Relaxed structures: Pm-3m HoRh(100) on Pmn21 AgCd2GaS4(100)

4 cells of HoRh(100) on 1 of AgCd2GaS4(100), with [001] along [001]; the film is strained by +2.3% and −2.1% in the plane and −0.1% along its normal. The learned potential PET-MAD placed the film on the substrate, for up to three pairs of terminations. DFT then relaxed up to 6 Å on each side of the interface, with the rest of the substrate held and the rest of the film rigid, and the same atoms of each slab alone.

The interface (6 Ag, 12 Cd, 6 Ga, 16 Ho, 16 Rh and 24 S atoms), relaxed in r2SCAN+rVV10:
80
Lattice="6.6091 0 0 0 6.9023 0 0 0 50.4" pbc="T T F"
S 2.684 4.896 6.925
S 5.941 2.275 7.484
Cd 0.461 4.504 7.78
Cd 3.536 2.828 7.853
Ag 3.234 5.634 9.27
Ga 0.045 1.249 9.366
S 2.342 1.209 9.362
S 5.837 6.006 9.377
S 5.892 2.262 11.28
Cd 3.35 2.215 11.442
Cd 0.034 4.694 11.384
S 2.581 4.654 11.54
S 2.542 0.928 13.442
Ag 0.008 1.112 13.442
Ga 3.316 5.688 13.442
S 5.591 5.676 13.442
S 2.567 4.667 15.338
Cd 3.335 2.244 15.453
Cd 0.03 4.659 15.498
S 5.872 2.236 15.613
Ga 0.011 1.214 17.509
S 2.287 1.226 17.509
Ag 3.312 5.79 17.509
S 5.847 5.974 17.509
S 5.872 2.236 19.405
Cd 0.03 4.659 19.521
Cd 3.335 2.244 19.565
S 2.567 4.667 19.681
S 2.542 0.928 21.577
Ag 0.008 1.112 21.577
Ga 3.316 5.688 21.577
S 5.591 5.676 21.577
S 2.567 4.667 23.473
Cd 3.335 2.244 23.588
Cd 0.03 4.659 23.633
S 5.872 2.236 23.748
Ag 3.389 5.933 25.491
Ga 0.018 1.236 25.651
S 2.291 1.299 25.69
S 5.896 5.982 25.671
S 5.835 2.288 27.502
S 2.615 4.766 27.639
Cd 0.049 4.729 27.727
Cd 3.267 2.295 27.78
Ga 3.029 5.462 29.75
Ag 6.315 1.678 29.942
S 6.294 5.182 30.208
S 2.932 1.866 30.262
Ho 4.593 6.89 31.828
Ho 1.275 3.45 31.91
Ho 4.621 3.444 31.887
Ho 1.294 6.896 31.89
Rh 2.946 5.15 33.53
Rh 2.944 1.716 33.621
Rh 6.242 1.714 33.577
Rh 6.244 5.177 33.64
Ho 1.291 3.441 35.308
Ho 4.594 3.44 35.301
Ho 1.294 6.891 35.299
Ho 4.589 6.89 35.281
Rh 2.942 1.714 36.978
Rh 6.247 1.714 36.978
Rh 2.942 5.165 36.978
Rh 6.247 5.165 36.978
Ho 1.29 3.439 38.663
Ho 4.595 3.439 38.663
Ho 1.29 6.891 38.663
Ho 4.595 6.891 38.663
Rh 2.94 1.712 40.302
Rh 6.244 1.712 40.302
Rh 2.94 5.163 40.302
Rh 6.244 5.163 40.302
Ho 1.286 3.434 42.079
Ho 4.591 3.434 42.079
Ho 1.286 6.885 42.079
Ho 4.591 6.885 42.079
Rh 2.938 1.707 43.401
Rh 6.243 1.707 43.401
Rh 2.938 5.158 43.401
Rh 6.243 5.158 43.401

The strained slab of Pm-3m HoRh(100) alone (16 Ho and 16 Rh atoms), relaxed in r2SCAN+rVV10:
32
Lattice="6.6091 0 0 0 6.9023 0 0 0 25.6" pbc="T T F"
Ho 1.289 3.438 7.127
Ho 4.593 3.435 7.126
Ho 1.292 6.89 7.127
Ho 4.597 6.886 7.126
Rh 2.943 1.71 8.637
Rh 6.247 1.711 8.638
Rh 2.943 5.162 8.638
Rh 6.247 5.161 8.637
Ho 1.291 3.436 10.478
Ho 4.596 3.437 10.477
Ho 1.29 6.887 10.478
Ho 4.595 6.888 10.477
Rh 2.942 1.71 12.124
Rh 6.247 1.71 12.124
Rh 2.942 5.162 12.124
Rh 6.247 5.162 12.124
Ho 1.29 3.436 13.809
Ho 4.595 3.436 13.809
Ho 1.29 6.887 13.809
Ho 4.595 6.887 13.809
Rh 2.94 1.709 15.448
Rh 6.244 1.709 15.448
Rh 2.94 5.16 15.448
Rh 6.244 5.16 15.448
Ho 1.286 3.43 17.225
Ho 4.591 3.43 17.225
Ho 1.286 6.881 17.225
Ho 4.591 6.881 17.225
Rh 2.938 1.704 18.548
Rh 6.243 1.704 18.548
Rh 2.938 5.155 18.548
Rh 6.243 5.155 18.548

The interface (6 Ag, 12 Cd, 6 Ga, 16 Ho, 16 Rh and 24 S atoms), relaxed in r2SCAN+rVV10:
80
Lattice="6.6091 0 0 0 6.9023 0 0 0 50.4" pbc="T T F"
S 2.26 1.436 7.165
S 5.91 5.937 7.261
Ga 0.283 0.88 7.892
Ag 3.529 6.31 7.874
Cd 3.299 2.227 9.318
S 5.863 2.232 9.345
Cd 0.031 4.655 9.294
S 2.572 4.667 9.548
S 2.583 0.946 11.414
S 5.599 5.622 11.417
Ga 3.32 5.684 11.441
Ag 0.047 1.029 11.506
S 2.567 4.667 13.332
Cd 3.335 2.244 13.448
Cd 0.03 4.659 13.492
S 5.872 2.236 13.608
Ga 0.011 1.214 15.504
S 2.287 1.226 15.504
Ag 3.312 5.79 15.504
S 5.847 5.974 15.504
S 5.872 2.236 17.4
Cd 0.03 4.659 17.515
Cd 3.335 2.244 17.56
S 2.567 4.667 17.675
S 2.542 0.928 19.572
Ag 0.008 1.112 19.572
Ga 3.316 5.688 19.572
S 5.591 5.676 19.572
S 2.567 4.667 21.468
Cd 3.335 2.244 21.583
Cd 0.03 4.659 21.628
S 5.872 2.236 21.743
Ga 0.011 1.214 23.639
S 2.287 1.226 23.639
Ag 3.312 5.79 23.639
S 5.847 5.974 23.639
S 5.89 2.321 25.501
Cd 3.385 2.119 25.716
Cd 0.083 4.74 25.661
S 2.616 4.542 25.861
S 2.276 0.77 27.55
S 5.657 6.114 27.546
Ga 3.423 5.691 27.634
Ag 6.418 1.741 28.059
Cd 6.488 4.281 29.196
Cd 3.888 1.673 29.275
S 3.369 4.872 29.9
S 0.38 1.042 30.813
Ho 2.002 2.994 31.632
Ho 5.246 2.887 31.666
Ho 5.197 6.221 31.676
Ho 2.032 6.256 31.838
Rh 0.333 1.123 33.419
Rh 3.643 1.125 33.374
Rh 0.325 4.559 33.369
Rh 3.646 4.539 33.47
Ho 1.983 2.841 35.097
Ho 5.288 2.838 35.1
Ho 5.288 6.291 35.105
Ho 1.99 6.29 35.156
Rh 0.331 1.116 36.778
Rh 3.636 1.116 36.778
Rh 0.331 4.567 36.778
Rh 3.636 4.567 36.778
Ho 1.983 2.841 38.464
Ho 5.288 2.841 38.464
Ho 1.983 6.292 38.464
Ho 5.288 6.292 38.464
Rh 0.329 1.114 40.102
Rh 3.633 1.114 40.102
Rh 0.329 4.565 40.102
Rh 3.633 4.565 40.102
Ho 1.98 2.836 41.879
Ho 5.284 2.836 41.879
Ho 1.98 6.287 41.879
Ho 5.284 6.287 41.879
Rh 0.327 1.109 43.202
Rh 3.632 1.109 43.202
Rh 0.327 4.56 43.202
Rh 3.632 4.56 43.202

The interface (6 Ag, 12 Cd, 6 Ga, 16 Ho, 16 Rh and 24 S atoms), relaxed in r2SCAN+rVV10:
80
Lattice="6.6091 0 0 0 6.9023 0 0 0 50.4" pbc="T T F"
S 2.684 4.896 7.096
S 5.941 2.275 7.654
Cd 3.536 2.828 8.024
Cd 0.461 4.504 7.95
Ag 3.234 5.634 9.44
Ga 0.045 1.249 9.536
S 2.342 1.209 9.533
S 5.837 6.006 9.547
S 5.892 2.262 11.451
Cd 3.35 2.215 11.612
Cd 0.034 4.694 11.555
S 2.581 4.654 11.711
S 2.542 0.928 13.612
Ag 0.008 1.112 13.612
Ga 3.316 5.688 13.612
S 5.591 5.676 13.612
S 2.567 4.667 15.508
Cd 3.335 2.244 15.624
Cd 0.03 4.659 15.668
S 5.872 2.236 15.784
Ga 0.011 1.214 17.68
S 2.287 1.226 17.68
Ag 3.312 5.79 17.68
S 5.847 5.974 17.68
S 5.872 2.236 19.576
Cd 3.335 2.244 19.736
Cd 0.03 4.659 19.691
S 2.567 4.667 19.851
S 2.542 0.928 21.747
Ag 0.008 1.112 21.747
Ga 3.316 5.688 21.747
S 5.591 5.676 21.747
S 2.567 4.667 23.643
Cd 3.335 2.244 23.759
Cd 0.03 4.659 23.803
S 5.872 2.236 23.919
Ag 3.343 5.905 25.727
Ga 0.011 1.202 25.809
S 5.877 5.953 25.831
S 2.285 1.305 25.851
S 5.843 2.221 27.686
Cd 0.127 4.588 27.783
Cd 3.289 2.396 27.902
S 2.655 4.827 27.973
Ag 6.133 1.133 29.936
S 2.776 1.1 30.013
S 6.087 5.447 30.062
Ga 2.782 5.62 30.128
Rh 1.005 5.096 31.785
Rh 4.559 5.086 31.771
Rh 1.361 1.472 31.893
Rh 4.223 1.461 31.88
Ho 6.096 3.184 33.003
Ho 2.795 3.32 33.127
Ho 6.095 6.805 33.165
Ho 2.792 6.677 33.307
Rh 1.124 1.578 34.919
Rh 4.466 1.578 34.918
Rh 1.124 4.966 34.901
Rh 4.466 4.967 34.898
Ho 2.796 3.27 36.51
Ho 6.101 3.27 36.51
Ho 2.796 6.721 36.51
Ho 6.101 6.721 36.51
Rh 1.144 1.545 38.195
Rh 4.449 1.545 38.195
Rh 1.144 4.996 38.195
Rh 4.449 4.996 38.195
Ho 2.8 3.274 39.902
Ho 6.104 3.274 39.902
Ho 2.8 6.725 39.902
Ho 6.104 6.725 39.902
Rh 1.141 1.543 41.692
Rh 4.446 1.543 41.692
Rh 1.141 4.994 41.692
Rh 4.446 4.994 41.692
Ho 2.796 3.271 43.273
Ho 6.101 3.271 43.273
Ho 2.796 6.722 43.273
Ho 6.101 6.722 43.273

The strained slab of Pm-3m HoRh(100) alone (16 Ho and 16 Rh atoms), relaxed in r2SCAN+rVV10:
32
Lattice="6.6091 0 0 0 6.9023 0 0 0 25.6" pbc="T T F"
Rh 1.189 1.374 7.223
Rh 4.493 1.374 7.223
Rh 1.189 4.825 7.223
Rh 4.493 4.825 7.223
Ho 2.841 3.1 8.447
Ho 6.146 3.1 8.447
Ho 2.841 6.551 8.448
Ho 6.146 6.551 8.447
Rh 1.19 1.375 10.209
Rh 4.494 1.375 10.209
Rh 1.19 4.826 10.209
Rh 4.494 4.826 10.209
Ho 2.843 3.101 11.791
Ho 6.147 3.101 11.791
Ho 2.843 6.552 11.791
Ho 6.147 6.552 11.791
Rh 1.19 1.375 13.477
Rh 4.495 1.375 13.477
Rh 1.19 4.827 13.477
Rh 4.495 4.827 13.477
Ho 2.846 3.104 15.184
Ho 6.151 3.104 15.184
Ho 2.846 6.556 15.184
Ho 6.151 6.556 15.184
Rh 1.188 1.373 16.974
Rh 4.492 1.373 16.974
Rh 1.188 4.825 16.974
Rh 4.492 4.825 16.974
Ho 2.842 3.102 18.555
Ho 6.147 3.102 18.555
Ho 2.842 6.553 18.555
Ho 6.147 6.553 18.555
